Relaxed structures: I41/amd LuPO4(100) on P63/mmc WSe2(0001)

1 cell of LuPO4(100) on 4 of WSe2(0001), with [001] along [1-100]; the film is strained by −1.6% and −3.4% in the plane and +1.6% along its normal. The learned potential PET-MAD placed the film on the substrate, for up to three pairs of terminations. DFT then relaxed up to 6 Å on each side of the interface, with the rest of the substrate held and the rest of the film rigid, and the same atoms of each slab alone.

The interface (12 Lu, 48 O, 12 P, 32 Se and 16 W atoms), relaxed in r2SCAN+rVV10:
120
Lattice="0 5.7146 0 -6.5986 0 0 0 0 60.48" pbc="T T F"
Se -4.942 0.946 7.656
Se -1.643 0.946 7.656
Se -6.592 3.803 7.656
Se -3.293 3.803 7.656
W -6.595 1.898 9.32
W -3.296 1.898 9.32
W -4.945 4.755 9.32
W -1.646 4.755 9.32
Se -4.945 0.945 10.98
Se -1.646 0.945 10.98
Se -6.595 3.803 10.98
Se -3.296 3.803 10.98
Se -3.299 1.905 14.296
Se 0 1.905 14.296
Se -4.949 4.762 14.296
Se -1.65 4.762 14.296
W -4.949 0.952 15.962
W -1.65 0.952 15.962
W -3.299 3.81 15.962
W 0 3.81 15.962
Se -3.299 1.905 17.629
Se 0 1.905 17.629
Se -4.949 4.762 17.629
Se -1.65 4.762 17.629
Se -4.949 0.952 20.838
Se -1.65 0.952 20.838
Se -3.299 3.81 20.838
Se 0 3.81 20.838
W -3.299 1.905 22.504
W 0 1.905 22.504
W -4.949 4.762 22.504
W -1.65 4.762 22.504
Se -4.949 0.952 24.17
Se -1.65 0.952 24.17
Se -3.299 3.81 24.17
Se 0 3.81 24.17
Se -4.946 2.82 27.458
Se -1.643 2.82 27.458
Se -6.594 5.68 27.467
Se -3.295 5.676 27.465
W -6.594 1.872 29.13
W -3.294 1.87 29.124
W -4.944 4.721 29.124
W -1.644 4.721 29.124
Se -4.938 2.821 30.782
Se -1.651 2.821 30.781
Se -6.594 5.672 30.8
Se -3.294 5.67 30.794
O -3.29 1.92 33.322
O -6.596 2.518 33.334
O -5.419 0.527 34.442
P -3.294 2.915 34.448
O -4.467 3.915 34.422
O -2.119 3.913 34.433
O -1.168 0.528 34.453
P -6.592 1.526 34.461
Lu -3.294 0.119 34.563
Lu -6.593 4.324 34.579
O -3.302 2.056 35.739
O -6.585 2.39 35.75
O -6.591 4.834 36.717
O -3.296 5.317 36.712
P 0.001 0.06 37.925
O -5.399 1.004 37.932
O -1.188 1.015 37.913
Lu -3.296 1.524 37.915
Lu -6.591 2.914 37.921
O -4.487 3.434 37.93
O -2.1 3.422 37.911
P -3.289 4.379 37.922
O -0.02 4.856 39.14
O -3.268 5.295 39.14
O -3.318 1.997 40.112
O -6.573 2.438 40.113
Lu -3.299 0.065 41.33
O -5.412 0.569 41.328
O -1.195 0.583 41.331
P -6.594 1.522 41.33
P -3.296 2.913 41.329
O -4.477 3.868 41.327
O -2.097 3.853 41.33
Lu -6.594 4.369 41.33
O -3.32 1.999 42.547
O -6.567 2.438 42.546
O -0.019 4.854 43.519
O -3.273 5.295 43.519
P -6.596 0.056 44.735
O -5.396 0.996 44.737
O -1.178 1.011 44.733
Lu -3.294 1.512 44.736
Lu 0 2.922 44.737
O -4.495 3.44 44.738
O -2.112 3.426 44.735
P -3.295 4.379 44.736
O -0.02 4.856 45.953
O -3.268 5.295 45.953
O -3.318 1.997 46.925
O -6.573 2.438 46.926
O -1.188 0.59 48.145
P -6.59 1.53 48.147
P -3.3 2.905 48.146
O -2.104 3.845 48.143
Lu -3.294 0.047 48.169
O -5.401 0.58 48.157
O -4.489 3.855 48.156
Lu -6.597 4.389 48.172
O -3.297 1.982 49.361
O -6.593 2.454 49.362
O -6.593 4.923 50.371
O -3.293 5.221 50.37
Lu -3.294 1.456 51.517
Lu -6.593 2.973 51.519
P -6.594 0.045 51.681
O -5.423 1.043 51.692
O -1.166 1.043 51.692
O -4.465 3.387 51.691
O -2.122 3.387 51.689
P -3.293 4.384 51.68
O -6.594 4.765 52.806
O -3.294 5.379 52.804

The strained slab of I41/amd LuPO4(100) alone (12 Lu, 48 O and 12 P atoms), relaxed in r2SCAN+rVV10:
72
Lattice="0 5.7146 0 -6.5986 0 0 0 0 33.6" pbc="T T F"
O -3.29 1.889 7.072
O -6.596 2.507 7.073
O -5.421 0.501 8.177
O -1.166 0.503 8.189
P -6.592 1.507 8.194
P -3.294 2.889 8.193
O -4.465 3.895 8.177
O -2.122 3.893 8.189
Lu -3.293 0.103 8.351
Lu -6.592 4.294 8.352
O -3.302 2.039 9.497
O -6.585 2.357 9.498
O -6.591 4.812 10.484
O -3.297 5.299 10.483
P 0 0.039 11.692
O -5.4 0.983 11.697
O -1.189 0.994 11.677
Lu -3.296 1.506 11.681
Lu -6.592 2.891 11.681
O -4.488 3.414 11.697
O -2.1 3.403 11.678
P -3.289 4.358 11.692
O -0.021 4.837 12.907
O -3.268 5.276 12.907
O -3.319 1.978 13.879
O -6.574 2.418 13.88
Lu -3.3 0.045 15.097
O -5.413 0.549 15.095
O -1.196 0.563 15.098
P -6.595 1.502 15.097
P -3.297 2.893 15.096
O -4.478 3.849 15.094
O -2.098 3.834 15.097
Lu -6.595 4.35 15.097
O -3.321 1.98 16.314
O -6.568 2.418 16.313
O -0.019 4.835 17.286
O -3.274 5.275 17.286
P -6.596 0.036 18.502
O -5.397 0.977 18.504
O -1.179 0.992 18.5
Lu -3.295 1.492 18.503
Lu -0.001 2.902 18.504
O -4.495 3.421 18.505
O -2.113 3.407 18.502
P -3.296 4.36 18.503
O -0.021 4.837 19.72
O -3.268 5.276 19.72
O -3.319 1.978 20.692
O -6.574 2.418 20.693
Lu -3.295 0.028 21.936
O -5.402 0.56 21.924
O -1.189 0.571 21.912
P -6.591 1.511 21.914
P -3.301 2.885 21.913
O -4.489 3.836 21.923
O -2.104 3.826 21.91
Lu -6.598 4.369 21.939
O -3.297 1.962 23.128
O -6.594 2.435 23.129
O -6.594 4.904 24.138
O -3.294 5.202 24.137
Lu -3.295 1.436 25.284
Lu -6.594 2.953 25.286
P -6.595 0.026 25.448
P -3.294 4.365 25.447
O -5.423 1.024 25.459
O -1.167 1.024 25.459
O -4.466 3.367 25.457
O -2.122 3.368 25.456
O -6.595 4.746 26.573
O -3.295 5.36 26.571
